Relaxed surfaces of Th5GeSe4 (I4/m)

Miller indices refer to the conventional cell with roughly a = 9.5 Å, c = 6.0 Å. A slab's termination, or an adsorbate's site, needn't be the most stable one. Unless it was free, the lattice is the bulk crystal's, which may come from another functional.

A (001) slab with H added as an adsorbate (Ge3HSe12Th15), relaxed in RPBE with the first 20 atoms held:
31
Lattice="9.5157 0 0 0 9.5157 0 0 0 21.6233" pbc="T T F"
Ge 0 0 6.295
Se 3.806 1.903 6.352
Se 7.613 3.806 6.352
Se 1.903 5.71 6.352
Se 5.71 7.613 6.352
Th 6.719 0.933 6.753
Th 0.933 2.796 6.753
Th 4.758 4.758 6.756
Th 8.582 6.719 6.753
Th 2.796 8.582 6.753
Th 0 0 9.562
Se 6.661 0.965 9.562
Th 3.815 1.911 9.562
Se 0.965 2.854 9.562
Th 7.605 3.815 9.562
Ge 4.758 4.758 9.562
Th 1.911 5.701 9.562
Se 8.55 6.661 9.562
Th 5.701 7.605 9.562
Se 2.854 8.55 9.562
Th 6.702 0.928 12.373
Th 0.948 2.821 12.374
Th 4.77 4.751 12.371
Th 2.79 8.612 12.373
Th 8.577 6.706 12.577
Se 7.612 3.77 12.714
Se 1.94 5.726 12.739
Se 5.679 7.617 12.739
Ge 9.513 0.04 12.773
Se 3.805 1.914 12.779
H 8.497 6.409 14.678

A (001) slab with NH2 added as an adsorbate (Ge3H2NSe12Th15), relaxed in RPBE with the first 20 atoms held:
33
Lattice="9.5157 0 0 0 9.5157 0 0 0 21.6233" pbc="T T F"
Ge 0 0 6.295
Se 3.806 1.903 6.352
Se 7.613 3.806 6.352
Se 1.903 5.71 6.352
Se 5.71 7.613 6.352
Th 6.719 0.933 6.753
Th 0.933 2.796 6.753
Th 4.758 4.758 6.756
Th 8.582 6.719 6.753
Th 2.796 8.582 6.753
Th 0 0 9.562
Se 6.661 0.965 9.562
Th 3.815 1.911 9.562
Se 0.965 2.854 9.562
Th 7.605 3.815 9.562
Ge 4.758 4.758 9.562
Th 1.911 5.701 9.562
Se 8.55 6.661 9.562
Th 5.701 7.605 9.562
Se 2.854 8.55 9.562
Th 6.695 0.933 12.367
Th 0.96 2.827 12.365
Th 4.778 4.751 12.363
Th 2.784 8.629 12.367
Se 7.617 3.765 12.73
Se 1.961 5.731 12.713
Th 8.578 6.716 12.661
Se 5.658 7.628 12.711
Ge 9.512 0.061 12.784
Se 3.809 1.922 12.795
N 8.528 6.535 14.917
H 8.276 5.745 15.513
H 8.776 7.314 15.531
